Relaxed structures from a DFT study of an O vacancy in amorphous In-Ga-Zn oxide (In:Ga:Zn = 2:1:3)

They can include metastable forms and reference structures, such as a clean host or a free molecule. Learned potentials proposed many of the starting structures, and made any amorphous part.

A periodic cell (Ga12In24O89Zn36), relaxed in HSE06:
161
Lattice="12.7144 0 0 0 12.7144 0 0 0 12.7144" pbc="T T T"
O 1.763 3.28 0.119
Zn 10.152 11.041 0.076
O 12.107 11.278 0.31
O 9.103 0.05 0.538
Zn 5.469 11.113 0.563
O 11.838 1.535 0.67
Zn 7.818 9.148 0.668
Zn 12.489 9.302 0.679
O 5.98 0.216 0.78
Zn 9.912 1.853 1.002
In 3.457 4.26 1.067
O 2.263 6.008 1.125
Zn 10.09 7.402 1.126
O 1.601 9.317 1.147
Ga 0.092 0.008 1.234
O 1.857 0.54 1.21
Zn 4.611 7.735 1.214
O 9.697 9.447 1.296
Zn 0.244 2.998 1.371
O 6.559 7.885 1.448
O 11.731 4.575 1.478
In 7.049 5.863 1.462
Ga 0.398 6 1.52
O 11.999 7.572 1.598
O 4.253 10.05 1.635
O 4.983 5.653 1.795
O 7.119 10.664 1.795
In 7.574 0.033 2.083
O 8.963 6.064 2.178
Zn 2.51 1.473 2.839
O 6.961 1.865 2.902
O 9.757 2.339 2.909
O 3.608 3.391 2.942
In 2.573 9.441 2.939
O 12.229 12.484 2.968
O 1.014 2.77 3.128
In 10.423 4.5 3.115
In 6.047 9.341 3.107
O 4.336 8.033 3.244
O 0.556 5.745 3.411
In 9.313 10.106 3.351
Zn 10.626 0.71 3.553
O 4.08 0.763 3.623
Ga 4.831 6.262 3.573
Zn 12.096 7.883 3.615
O 9.021 12.176 3.569
Zn 5.168 2.326 3.723
O 7.922 8.661 3.767
In 2.111 4.521 3.945
Ga 8.091 2.653 4.07
O 1.16 8.502 4.101
O 6.528 5.999 4.17
O 10.719 6.419 4.214
O 2.277 11.074 4.222
In 8.544 6.728 4.302
O 8.698 4.393 4.43
O 10.915 9.309 4.403
O 5.746 10.673 4.689
Zn 0.053 2.557 4.799
O 3.637 5.668 4.785
In 0.401 11.963 4.766
O 11.274 3.691 4.945
In 4.024 11.965 4.964
O 6.177 3.011 5.273
O 11.171 0.266 5.427
O 1.21 1.12 5.371
In 12.138 5.608 5.569
O 8.638 1.874 5.668
O 1.113 4.273 5.817
O 8.71 10.487 5.815
Zn 6.353 4.864 5.869
In 9.089 12.538 5.946
In 1.458 8.94 6.067
Zn 3.861 6.912 6.242
Ga 6.877 10.593 6.158
O 8.79 7.423 6.289
In 10.116 8.987 6.29
O 0.24 10.651 6.334
In 9.545 3.839 6.385
O 3.526 8.816 6.417
O 0.22 7.254 6.548
Zn 6.636 1.726 6.641
O 7.035 12.383 6.754
Ga 1.801 1.593 7.022
Zn 11.468 1.057 7.149
O 5.517 6.284 7.087
O 7.858 4.859 7.205
O 3.004 2.948 7.336
O 10.989 5.114 7.346
O 6.383 9.252 7.345
Ga 2.043 4.477 7.394
Ga 4.007 12.438 7.474
In 7.289 7.244 7.747
O 2.807 6.107 7.75
Ga 4.59 9.361 7.843
O 10.402 2.641 7.915
O 9.91 12.697 7.934
O 2.298 0.145 8.042
O 0.236 1.88 8.022
O 5.068 1.129 8.114
O 10.875 9.576 8.116
Ga 12.565 10.377 8.101
O 1.18 9.107 8.319
O 7.621 2.028 8.466
In 0.692 6.932 8.548
O 4.458 11.048 8.607
Zn 11.926 3.637 8.666
Zn 6.615 0.222 8.798
Zn 7.246 3.963 8.828
O 0.851 4.755 8.816
Zn 10.03 5.919 8.789
Ga 9.315 1.526 8.857
Zn 4.042 2.541 9.05
In 4.465 6.072 9.093
O 8.919 7.523 9.171
O 4.146 8.322 9.291
Zn 1.067 0.699 9.441
O 5.35 4.053 9.389
O 12.359 11.617 9.403
O 11.572 6.942 9.621
Zn 10.351 11.796 9.634
O 6.293 6.902 9.737
Zn 2.402 9.052 9.881
O 8.707 4.749 10.013
In 10.449 8.724 10.058
O 7.649 12.129 10.084
O 2.402 2.436 10.16
O 1.637 7.346 10.421
O 10.055 0.994 10.486
Zn 4.15 11.48 10.518
O 12.018 3.481 10.72
Zn 7.515 10.409 10.784
In 1.422 4.194 10.863
O 3.443 5.237 10.945
In 8.02 6.613 10.938
Zn 5.461 8.475 10.911
O 9.66 10.498 10.915
O 2.378 10.604 11.055
Zn 0.402 11.108 11.218
O 0.643 0.497 11.281
Zn 5.23 4.357 11.333
Zn 12.608 7.332 11.315
O 4.187 0.524 11.351
Zn 11.718 1.647 11.367
O 12.092 9.157 11.421
O 5.531 10.436 11.434
Zn 8.339 0.556 11.504
O 7.068 2.022 11.452
O 7.52 8.626 11.543
Zn 8.058 3.653 11.597
In 2.422 1.385 12.048
Zn 2.638 6.704 11.987
In 10.962 4.787 12.095
O 9.877 6.626 12.056
O 6.877 5.205 12.204
O 0.198 5.678 12.187
O 3.998 8.059 12.191
Ga 5.534 1.444 12.257
O 4.644 3.02 12.626
O 9.569 3.408 12.687
Zn 3.028 9.765 12.692
